Relaxed surfaces of IrPt3Si2 (Pmn21)

Miller indices refer to the conventional cell with roughly a = 4.0 Å, b = 8.0 Å, c = 5.7 Å. A slab's termination, or an adsorbate's site, needn't be the most stable one. Unless it was free, the lattice is the bulk crystal's, which may come from another functional.

A (010) slab (2 Ir, 6 Pt and 4 Si atoms), relaxed in RPBE:
12
Lattice="4.0456 0 0 0 5.742 0 0 0 20.4385" pbc="T T F"
Pt 0 0.049 7.234
Si 2.023 1.475 7.227
Pt 0 2.859 7.222
Ir 2.023 2.866 9.233
Si 0 4.268 9.222
Pt 2.023 5.715 9.208
Si 2.023 1.397 11.216
Pt 0 2.844 11.23
Ir 0 5.737 11.205
Pt 2.023 2.92 13.204
Si 0 4.346 13.211
Pt 2.023 5.73 13.217

A (010) slab with O added as an adsorbate (4 Ir, 1 O, 12 Pt and 8 Si atoms), relaxed in RPBE with the first 12 atoms held:
25
Lattice="4.0456 5.742 0 -4.0456 5.742 0 0 0 20.4385" pbc="T T F"
Pt 0 0.049 5.984
Pt 0 2.859 5.972
Pt 0 5.791 5.984
Si -2.023 7.217 5.977
Si 2.023 7.217 5.977
Pt 0 8.601 5.972
Si 0 4.268 7.972
Pt -2.023 5.715 7.958
Pt 2.023 5.715 7.958
Ir -2.023 8.608 7.983
Ir 2.023 8.608 7.983
Si 0 10.01 7.972
Ir 0.001 0.008 9.937
Si 2.01 7.149 9.941
Pt 0.007 2.872 10.001
Ir -0.01 5.72 9.996
Si -2.034 7.148 9.973
Pt -0.018 8.575 9.964
Pt -2.028 2.935 11.898
Si -0.02 10.08 11.909
Pt 2.014 2.972 11.973
Pt -2.139 5.765 11.968
Pt 2.131 5.845 11.987
Si 0.079 4.398 12.088
O -0.484 5.334 13.328

A (010) slab with O added as an adsorbate (4 Ir, 1 O, 12 Pt and 8 Si atoms), relaxed in RPBE with the first 12 atoms held:
25
Lattice="4.0456 5.742 0 -4.0456 5.742 0 0 0 20.4385" pbc="T T F"
Pt 0 0.049 5.984
Pt 0 2.859 5.972
Pt 0 5.791 5.984
Si -2.023 7.217 5.977
Si 2.023 7.217 5.977
Pt 0 8.601 5.972
Si 0 4.268 7.972
Pt -2.023 5.715 7.958
Pt 2.023 5.715 7.958
Ir -2.023 8.608 7.983
Ir 2.023 8.608 7.983
Si 0 10.01 7.972
Ir 0 0.004 9.962
Pt 0 2.856 9.988
Ir 0 5.709 9.966
Si -2.014 7.148 9.952
Si 2.014 7.148 9.952
Pt 0 8.575 9.969
Pt -2.02 2.969 11.934
Pt 2.02 2.969 11.934
Si 0 10.104 11.93
Pt -2.09 5.823 11.976
Pt 2.09 5.823 11.976
Si 0 4.333 12.061
O 0 5.507 13.224
